Relaxed structures: MgSe0.1875Te0.8125/MgTe on Hg0.625Zn0.375Te(110)

Each layer is strained to the substrate's lattice, and an alloy is one quasirandom cell.

Bulk MgSe0.1875Te0.8125, strained in its (110) plane (16 Mg, 3 Se and 13 Te atoms), relaxed in r2SCAN+rVV10:
32
Lattice="9.0071 0 0 0 12.738 0 0 0 8.9593" pbc="T T T"
Mg 4.37 6.232 1.148
Mg 4.504 12.726 1.146
Mg 0.014 0.089 1.213
Se 2.2 4.777 1.175
Te 6.79 4.805 1.176
Te 2.22 11.143 1.165
Te 6.798 11.153 1.155
Mg 0.112 6.358 1.256
Mg 2.135 3.166 3.236
Se 0.031 1.622 3.321
Se 0.007 7.928 3.34
Te 4.477 7.953 3.33
Mg 6.867 9.428 3.334
Te 4.492 1.653 3.351
Mg 6.892 3.089 3.355
Mg 2.114 9.447 3.367
Mg 0.026 0.136 5.464
Mg 0.01 6.454 5.479
Te 6.812 11.152 5.548
Te 2.204 4.749 5.554
Te 6.792 4.78 5.564
Mg 4.481 6.34 5.575
Te 2.213 11.152 5.563
Mg 4.503 12.732 5.575
Te 0.031 1.618 7.845
Mg 2.226 9.564 7.842
Mg 6.781 9.558 7.843
Te 4.475 1.637 7.855
Mg 6.779 3.216 7.864
Te 0.012 7.902 7.871
Te 4.491 7.925 7.869
Mg 2.225 3.322 7.972

Bulk MgTe, strained in its (110) plane (MgTe), relaxed in r2SCAN+rVV10:
{"group": "Imm2", "cell": {"a": 4.504, "b": 4.613, "c": 6.369}, "sites": [["Mg", "2a", 0, 0, 0.0028], ["Te", "2b", 0, 0.5, 0.2472]]}

A superlattice of the two layers (64 Mg, 6 Se and 58 Te atoms), relaxed in r2SCAN:
128
Lattice="9.0071 0 0 0 12.738 0 0 0 36.3687" pbc="T T T"
Se 2.202 4.765 1.143
Te 6.795 4.786 1.121
Mg 4.375 6.206 1.12
Te 2.208 11.134 1.119
Te 6.802 11.133 1.126
Mg 4.505 12.694 1.113
Mg 0.002 0.092 1.226
Mg 0.119 6.344 1.223
Mg 2.137 3.179 3.218
Se 0.028 1.626 3.323
Te 4.481 1.636 3.312
Mg 6.876 3.079 3.315
Se 0.019 7.917 3.312
Te 4.488 7.935 3.297
Mg 2.132 9.437 3.327
Mg 6.877 9.411 3.314
Mg 0.016 0.116 5.454
Te 2.21 4.757 5.529
Te 6.797 4.771 5.525
Mg 4.496 6.329 5.55
Mg 0.01 6.451 5.458
Te 2.214 11.141 5.528
Te 6.8 11.139 5.524
Mg 4.497 12.729 5.552
Te 0.025 1.61 7.825
Te 4.473 1.627 7.827
Mg 6.77 3.207 7.823
Te 0.016 7.907 7.837
Te 4.49 7.914 7.842
Mg 6.773 9.539 7.818
Mg 2.237 9.563 7.815
Mg 2.226 3.309 7.925
Se 2.207 4.774 10.083
Te 6.793 4.789 10.103
Mg 4.382 6.225 10.081
Te 2.211 11.14 10.102
Te 6.795 11.136 10.09
Mg 4.504 12.71 10.072
Mg 9.006 0.09 10.162
Mg 0.114 6.349 10.163
Mg 2.137 3.183 12.157
Se 0.027 1.632 12.258
Te 4.479 1.642 12.282
Mg 6.874 3.084 12.296
Se 0.019 7.914 12.259
Te 4.486 7.93 12.275
Mg 2.132 9.436 12.303
Mg 6.875 9.403 12.269
Mg 0.011 0.113 14.38
Mg 0.002 6.46 14.412
Te 2.204 4.762 14.461
Te 6.798 4.769 14.519
Mg 4.497 6.325 14.531
Te 2.208 11.14 14.505
Te 6.805 11.14 14.466
Mg 4.501 12.709 14.504
Te 4.501 1.584 16.786
Te 9.006 1.573 16.761
Mg 2.239 3.211 16.785
Mg 6.764 3.203 16.816
Te 4.507 7.967 16.792
Te 9.005 7.956 16.768
Mg 2.242 9.585 16.812
Mg 6.766 9.595 16.789
Mg -0.001 0.022 19.079
Mg 4.503 0.035 19.098
Te 2.255 4.777 19.099
Te 6.752 4.774 19.114
Mg 4.507 6.407 19.101
Mg 9.004 6.395 19.084
Te 2.255 11.146 19.115
Te 6.752 11.144 19.103
Te 0 1.584 21.392
Te 4.503 1.588 21.41
Mg 2.251 3.208 21.406
Mg 6.756 3.207 21.413
Te -0.001 7.954 21.397
Te 4.504 7.958 21.413
Mg 2.25 9.577 21.412
Mg 6.756 9.58 21.408
Mg 0 0.028 23.706
Mg 4.503 0.023 23.713
Te 2.25 4.769 23.715
Te 6.757 4.772 23.714
Mg 0 6.394 23.707
Mg 4.503 6.39 23.713
Te 2.25 11.142 23.715
Te 6.757 11.141 23.715
Te 0.001 1.585 26.018
Te 4.502 1.588 26.018
Mg 2.251 3.211 26.026
Mg 6.756 3.206 26.016
Te 0 7.952 26.018
Te 4.503 7.954 26.018
Mg 2.251 9.575 26.016
Mg 6.756 9.576 26.02
Mg 0.001 0.026 28.328
Mg 4.503 0.022 28.322
Te 2.25 4.765 28.342
Te 6.757 4.771 28.317
Mg 0.001 6.394 28.329
Mg 4.503 6.39 28.323
Te 2.25 11.141 28.317
Te 6.757 11.141 28.326
Te 0 1.576 30.645
Te 4.504 1.583 30.628
Mg 6.757 3.201 30.615
Te 4.505 7.963 30.62
Te 9.006 7.958 30.637
Mg 2.251 9.58 30.621
Mg 6.757 9.588 30.639
Mg 2.25 3.202 30.655
Mg 4.499 0.04 32.946
Te 6.753 4.773 32.906
Mg 0.004 6.385 32.939
Mg 4.501 6.395 32.92
Te 2.255 11.142 32.923
Mg 0.005 0.027 32.966
Te 2.255 4.766 32.968
Te 6.752 11.138 32.959
Te 4.476 1.629 35.243
Mg 6.763 3.212 35.208
Mg 6.764 9.517 35.233
Mg 2.246 9.551 35.203
Te 0.025 1.621 35.266
Mg 2.239 3.303 35.347
Te 0.02 7.901 35.272
Te 4.487 7.901 35.254
